Relaxed structures: P-3m1 MgI2(01-11) on I-42d MgSiAs2(110)

4 cells of MgI2(01-11) on 3 of MgSiAs2(110), with [2-1-10] along [1-10]; the film is strained by +3.2% and +0.4% in the plane and −0.9% along its normal. The learned potential PET-MAD placed the film on the substrate, for up to three pairs of terminations. DFT then relaxed up to 6 Å on each side of the interface, with the rest of the substrate held and the rest of the film rigid, and the same atoms of each slab alone.

The interface (66 As, 48 I, 57 Mg and 33 Si atoms), relaxed in r2SCAN+rVV10:
204
Lattice="5.1411 6.5733 0 -15.1772 6.5733 0 0 0 53.76" pbc="T T F"
As -12.785 7.2 6.511
As -6.012 7.2 6.511
As 0.76 7.2 6.511
As -8.299 4.167 6.945
As -1.526 4.167 6.945
As -9.93 10.74 6.945
Mg -3.932 3.062 7.296
Mg -12.336 9.635 7.296
Mg -5.563 9.635 7.296
Si -14.68 6.445 7.39
Si -7.908 6.445 7.39
Si -1.135 6.445 7.39
As -0.99 0.911 8.839
As -9.395 7.484 8.839
As -2.622 7.484 8.839
Mg -11.855 6.581 8.928
Mg -5.082 6.581 8.928
Mg 1.69 6.581 8.928
Si -0.794 3.27 9.003
Si -9.198 9.843 9.003
Si -2.426 9.843 9.003
As -5.337 4.006 9.237
As 1.436 4.006 9.237
As -6.968 10.579 9.237
As -8.705 3.976 10.964
As -1.932 3.976 10.964
As -10.336 10.549 10.964
Si -4.179 3.285 11.141
Mg -8.422 6.568 11.12
Mg -1.65 6.568 11.12
Mg 5.123 6.568 11.12
Si -12.584 9.859 11.141
Si -5.811 9.859 11.141
As -12.744 7.508 11.252
As -5.971 7.508 11.252
As 0.802 7.508 11.252
As -5.16 4.227 13.055
As 1.613 4.227 13.055
As -6.792 10.8 13.055
Mg -7.589 3.287 13.205
Mg -0.816 3.287 13.205
Si -11.791 6.573 13.205
Si -5.018 6.573 13.205
Si 1.755 6.573 13.205
Mg -9.22 9.86 13.205
As -1.143 0.703 13.356
As -9.548 7.276 13.356
As -2.775 7.276 13.356
As -12.934 7.276 15.141
As -6.161 7.276 15.141
As 0.612 7.276 15.141
Si 0 0 15.291
Mg -4.202 3.287 15.291
Mg 2.571 3.287 15.291
Si -8.404 6.573 15.291
Si -1.632 6.573 15.291
Mg -5.834 9.86 15.291
As -8.546 4.227 15.442
As -1.774 4.227 15.442
As -10.178 10.8 15.442
As -0.958 0.94 17.227
As -9.362 7.513 17.227
As -2.59 7.513 17.227
Si -7.589 3.287 17.378
Si -0.816 3.287 17.378
Mg -11.791 6.573 17.378
Mg -5.018 6.573 17.378
Mg 1.755 6.573 17.378
Si -9.22 9.86 17.378
As -5.346 3.99 17.528
As 1.427 3.99 17.528
As -6.977 10.563 17.528
As -8.732 3.99 19.314
As -1.959 3.99 19.314
As -10.363 10.563 19.314
Mg 0 0 19.464
Si -4.202 3.287 19.464
Si 2.571 3.287 19.464
Mg -8.404 6.573 19.464
Mg -1.632 6.573 19.464
Si -5.834 9.86 19.464
As -12.749 7.513 19.614
As -5.976 7.513 19.614
As 0.797 7.513 19.614
As -5.16 4.227 21.4
As 1.613 4.227 21.4
As -6.792 10.8 21.4
Mg -7.589 3.287 21.55
Mg -0.816 3.287 21.55
Si -11.791 6.573 21.55
Si -5.018 6.573 21.55
Si 1.755 6.573 21.55
Mg -9.22 9.86 21.55
As -1.143 0.703 21.701
As -9.548 7.276 21.701
As -2.775 7.276 21.701
As 0.545 7.336 23.411
As -12.89 7.225 23.5
As -6.154 7.274 23.546
Mg -12.478 9.802 23.527
Si -1.66 6.6 23.634
Si -9.981 13.081 23.557
Mg -4.273 3.334 23.666
As -1.869 4.276 23.692
Si -8.43 6.586 23.703
Mg -5.861 9.897 23.694
As -10.073 10.748 23.843
As -8.514 4.212 23.882
As -1 0.916 25.323
Si -0.841 3.215 25.496
Mg 1.763 6.604 25.523
As 1.348 4.025 25.609
As -9.452 7.519 25.679
As -2.484 7.483 25.67
Si -7.481 3.284 25.828
Mg -4.96 6.611 25.816
Mg -11.964 6.652 25.907
Si -9.295 9.875 25.909
As -5.226 3.998 26.02
As -6.997 10.61 26.027
Si -12.699 9.491 27.229
Si -3.784 2.857 27.528
Mg -1.04 6.274 27.546
Si -5.576 9.554 27.533
As -1.586 3.659 27.657
As -10.721 10.67 27.689
Mg -0.948 0.482 27.881
As -8.55 3.943 27.861
Mg -8.43 6.654 27.937
As -13.412 7.5 27.948
As 1.373 7.205 27.977
As -5.873 7.434 28.168
I -4.338 3.894 29.974
I -1.711 7.112 30.152
I -10.22 7.335 30.189
I -7.809 10.744 30.231
Mg -7.109 3.425 30.325
Mg -4.481 6.966 30.445
Mg -10.567 10.206 30.397
Mg -13.115 6.986 30.536
I 4.184 6.585 30.821
I 1.667 3.29 30.997
I -6.984 6.226 31.383
I -4.476 9.692 31.402
I -6.032 2.978 33.529
I -3.488 6.295 33.527
I -13.091 6.635 33.542
I -10.491 9.935 33.524
Mg 1.783 2.882 33.963
Mg 4.342 6.127 34.082
Mg -3.648 9.15 34.136
Mg -6.219 5.819 34.15
I -1.189 2.386 34.251
I 1.382 5.709 34.285
I -6.532 8.836 34.441
I -9.1 5.572 34.455
I 1.832 2.484 36.966
I -5.757 5.771 36.966
I 4.403 5.771 36.966
I -3.186 9.057 36.966
Mg -1.062 2.109 37.234
Mg -8.65 5.396 37.234
Mg 1.509 5.395 37.234
Mg -6.08 8.682 37.234
I -3.958 1.734 37.503
I -11.547 5.021 37.503
I -1.388 5.021 37.503
I -8.976 8.307 37.503
I -0.811 1.902 40.125
I -8.399 5.189 40.125
I 1.76 5.189 40.125
I -5.829 8.476 40.125
Mg -1.134 4.814 40.394
Mg -8.722 8.1 40.394
Mg 1.437 8.1 40.394
Mg -6.152 11.387 40.394
I -4.03 4.439 40.663
I -11.619 7.726 40.663
I -1.46 7.726 40.663
I -9.048 11.012 40.663
I -0.896 4.636 43.303
I -8.485 7.922 43.303
I 1.674 7.922 43.303
I -5.914 11.209 43.303
Mg -3.779 4.244 43.555
Mg -11.368 7.531 43.555
Mg -1.209 7.531 43.555
Mg -8.797 10.818 43.555
I -6.706 3.883 43.679
I -14.295 7.17 43.679
I -4.135 7.17 43.679
I -11.724 10.457 43.679
Mg -6.599 3.796 46.498
I -3.615 4.114 46.452
Mg -14.187 7.083 46.498
Mg -4.028 7.083 46.498
I -11.204 7.401 46.452
I -1.045 7.401 46.452
Mg -11.617 10.37 46.498
I -8.633 10.687 46.452
I 0.934 3.202 47.275
I -6.655 6.489 47.275
I 3.504 6.489 47.275
I -4.084 9.775 47.275

The strained slab of P-3m1 MgI2(01-11) alone (48 I and 24 Mg atoms), relaxed in r2SCAN+rVV10:
72
Lattice="5.1411 6.5733 0 -15.1772 6.5733 0 0 0 30.24" pbc="T T F"
I -3.158 3.73 6.655
I -10.744 7.018 6.657
I -0.587 7.016 6.656
I -8.173 10.304 6.658
Mg -5.79 3.14 7.438
Mg -13.377 6.427 7.439
Mg -3.22 6.427 7.44
Mg -10.806 9.715 7.439
I 1.398 2.817 7.467
I -6.192 6.102 7.468
I 3.968 6.104 7.468
I -3.621 9.39 7.467
I -5.655 3.034 10.244
I -13.244 6.321 10.246
I -3.085 6.319 10.246
I -10.673 9.608 10.245
Mg 1.574 2.678 10.375
Mg -6.014 5.963 10.376
Mg 4.144 5.964 10.375
Mg -3.443 9.25 10.375
I -1.313 2.288 10.627
I -8.901 5.573 10.627
I 1.257 5.574 10.627
I -6.33 8.861 10.627
I 1.819 2.48 13.28
I -5.769 5.767 13.28
I 4.39 5.767 13.28
I -3.199 9.054 13.28
Mg -1.075 2.105 13.548
Mg -8.663 5.392 13.548
Mg 1.496 5.392 13.548
Mg -6.092 8.678 13.548
I -3.971 1.73 13.817
I -11.56 5.017 13.817
I -1.4 5.017 13.817
I -8.989 8.304 13.817
I -0.823 1.899 16.439
I -8.412 5.185 16.439
I 1.747 5.185 16.439
I -5.841 8.472 16.439
Mg -1.146 4.81 16.708
Mg -8.735 8.097 16.708
Mg 1.424 8.097 16.708
Mg -6.165 11.383 16.708
I -4.043 4.435 16.976
I -11.632 7.722 16.976
I -1.472 7.722 16.976
I -9.061 11.009 16.976
I -0.909 4.632 19.617
I -8.497 7.919 19.617
I 1.662 7.919 19.617
I -5.927 11.205 19.617
Mg -3.792 4.241 19.869
Mg -11.381 7.527 19.869
Mg -1.222 7.527 19.869
Mg -8.81 10.814 19.869
I -6.719 3.88 19.993
I -14.307 7.166 19.993
I -4.148 7.166 19.993
I -11.737 10.453 19.993
Mg -6.611 3.792 22.812
I -3.628 4.111 22.766
Mg -14.2 7.079 22.812
Mg -4.041 7.079 22.812
I -11.217 7.397 22.766
I -1.057 7.397 22.766
Mg -11.629 10.366 22.812
I -8.646 10.684 22.766
I 0.921 3.198 23.589
I -6.668 6.485 23.589
I 3.492 6.485 23.589
I -4.097 9.772 23.589
